Relaxed point defects in Ba2ThHf6O16 (R-3)

Each is one defect in a periodic cell, named by the atoms that it adds and removes. Nearby atoms may have rearranged, and its site needn't be the most stable one. Unless it was free, the lattice is the bulk crystal's, which may come from another functional.

One O vacancy (Ba8Hf24O63Th4), relaxed in r2SCAN:
99
Lattice="-6.5445 -3.7785 9.1425 0 7.5569 9.1425 0 0 -27.4274" pbc="T T T"
Th 0 0 -27.423
O -0.844 1.636 -23.668
Hf -0.828 1.874 -21.54
O 0 0 -21.128
O -0.012 3.777 -21.117
O -1.39 1.868 -19.591
Ba 0 0 -18.343
Th -3.263 1.875 -18.265
Ba -0.003 3.771 -18.298
O -5.559 -2.148 -16.996
O -2.255 0.225 -16.975
O -2.295 3.513 -16.995
O -0.002 3.775 -15.457
Hf -2.027 4.031 -15.05
Hf -5.289 -1.643 -15.043
Hf -1.979 -0.27 -15.028
O -1.383 1.752 -14.554
O -4.29 0.339 -14.502
O -4.112 3.524 -14.52
O -0.995 6.008 -14.526
O -5.098 -1.812 -12.906
O -2.267 -0.337 -12.9
O -1.82 3.836 -12.926
Hf -4.498 0.246 -12.385
Hf -1.231 1.645 -12.367
Hf -4.087 3.756 -12.385
Hf -1.209 5.902 -12.397
O -3.269 1.883 -11.975
O -3.265 5.658 -11.975
O 0 0 -11.876
O -4.207 -0.233 -10.426
O -0.973 2.165 -10.426
O -4.639 3.75 -10.43
O -0.923 5.419 -10.449
Ba -3.264 5.669 -9.156
Th -3.289 -1.89 -9.122
Ba 0 0 -9.145
Ba -3.27 1.89 -9.125
O -5.625 2.11 -7.853
O -1.895 3.813 -7.853
O -5.222 -1.938 -7.833
O -2.301 -0.265 -7.843
O -3.272 1.894 -6.358
O 0 0 -6.303
O -3.268 5.668 -6.314
Hf -5.789 -1.93 -5.886
Hf -2.033 0.245 -5.894
Hf -5.323 1.623 -5.901
Hf -2.478 3.785 -5.908
O -4.106 -0.233 -5.359
O -0.996 2.234 -5.377
O -4.705 3.691 -5.383
O -0.826 5.483 -5.412
O -5.703 -1.646 -3.757
O -1.823 0.079 -3.756
O -5.564 1.543 -3.763
O -2.412 4.063 -3.784
Hf -4.507 3.559 -3.255
Hf -4.082 -0.006 -3.243
Hf -1.209 2.14 -3.243
Hf -0.81 5.669 -3.225
O -3.28 -1.889 -2.832
O -3.268 1.901 -2.832
O -4.643 -0.019 -1.283
O -0.928 1.664 -1.288
O -4.231 4.048 -1.306
O -1.388 5.632 -1.284
Th -6.536 0.015 0.02
Ba -3.277 1.896 -0.013
Ba -0.002 3.78 0.018
O -5.623 -1.653 1.3
O -1.905 0.038 1.289
O -5.612 1.713 1.31
O -2.354 4.009 1.29
O -3.274 1.893 2.828
O -0.004 3.776 2.784
Hf -5.315 -2.14 3.249
Hf -2.477 0.02 3.242
Hf -2.039 3.519 3.235
Hf -5.321 2.2 3.257
O -4.336 4.1 3.731
O -4.694 -0.106 3.783
O -1.437 5.578 3.765
O -5.565 -2.239 5.387
O -2.426 0.269 5.379
O -5.119 1.984 5.385
O -2.312 3.436 5.358
Hf -4.508 -0.24 5.9
Hf -4.504 4.021 5.917
Hf -1.248 5.44 5.9
O -6.541 0.006 6.31
O -4.239 0.252 7.859
O -4.183 3.539 7.859
O -0.977 5.921 7.855
Ba -3.273 5.665 9.16
O -5.165 1.918 10.442
O -3.268 5.665 11.926
Hf -5.74 1.895 12.391
O -5.701 2.16 14.529
